Relaxed point defects in W3Pt2Ni4 (Immm)

Each is one defect in a periodic cell, named by the atoms that it adds and removes. Nearby atoms may have rearranged, and its site needn't be the most stable one. Unless it was free, the lattice is the bulk crystal's, which may come from another functional.

One Ni vacancy (Ni31Pt16W24), relaxed in r2SCAN:
71
Lattice="0 -7.9431 7.4524 -8.044 0 -7.4524 -16.0881 -15.8862 -14.9048" pbc="T T T"
W -21.509 -15.882 -18.635
Pt -20.104 -17.252 -16.771
Pt -20.108 -14.503 -16.775
W -22.71 -19.886 -16.732
Ni -21.462 -18.56 -14.905
W -18.718 -15.885 -14.905
W -16.096 -15.891 -14.905
Ni -18.744 -13.217 -14.905
W -20.098 -19.852 -13.067
W -14.666 -11.943 -13.078
Ni -14.716 -9.236 -13.054
Ni -17.448 -17.186 -13.02
Ni -17.454 -14.593 -13.038
Ni -14.741 -14.607 -13.046
Ni -18.748 -21.155 -11.192
Ni -18.745 -18.565 -11.183
W -16.097 -15.897 -11.169
Pt -16.086 -13.3 -11.181
Ni -13.429 -13.216 -11.196
Ni -13.418 -10.627 -11.192
W -13.464 -7.939 -11.174
Pt -16.065 -18.498 -11.141
Ni -17.454 -22.536 -9.319
W -17.483 -19.868 -9.311
Ni -17.457 -17.184 -9.306
Ni -14.716 -17.179 -9.303
Ni -14.718 -14.587 -9.32
W -14.693 -11.918 -9.325
W -12.056 -11.914 -9.32
Pt -12.071 -9.318 -9.317
Pt -12.114 -6.537 -9.256
Pt -16.051 -21.251 -7.452
Pt -16.083 -18.492 -7.452
W -13.458 -15.87 -7.452
Ni -13.423 -13.202 -7.452
Ni -10.702 -10.621 -7.452
W -10.687 -7.934 -7.452
W -8.048 -7.944 -7.452
Ni -10.677 -5.269 -7.452
Pt -12.06 -17.252 -5.586
Pt -12.064 -14.503 -5.582
W -12.056 -11.914 -5.585
W -9.439 -11.925 -5.594
Ni -9.413 -9.241 -5.599
Ni -9.422 -6.637 -5.592
Ni -6.674 -6.644 -5.585
W -6.649 -3.975 -5.58
Ni -6.687 -1.312 -5.577
Pt -8.021 -10.555 -3.764
W -10.684 -15.867 -3.702
Ni -10.704 -13.212 -3.713
Ni -10.701 -10.622 -3.721
W -8.053 -7.954 -3.736
Pt -8.042 -5.356 -3.724
Ni -5.385 -5.272 -3.709
Ni -5.374 -2.684 -3.713
Ni -9.422 -14.58 -1.86
W -9.423 -11.908 -1.868
Ni -6.687 -9.255 -1.875
Ni -9.404 -9.243 -1.885
Ni -6.697 -6.664 -1.859
W -4.009 -3.966 -1.838
Pt -8.028 -13.292 0
Ni -5.39 -10.599 0
Pt -8.042 -10.541 0
W -5.444 -7.966 0
Ni -2.649 -2.671 0
Pt -4.069 -6.537 1.803
Pt -4.027 -9.318 1.865
W -1.379 -3.965 1.868
W -2.64 -7.924 3.702
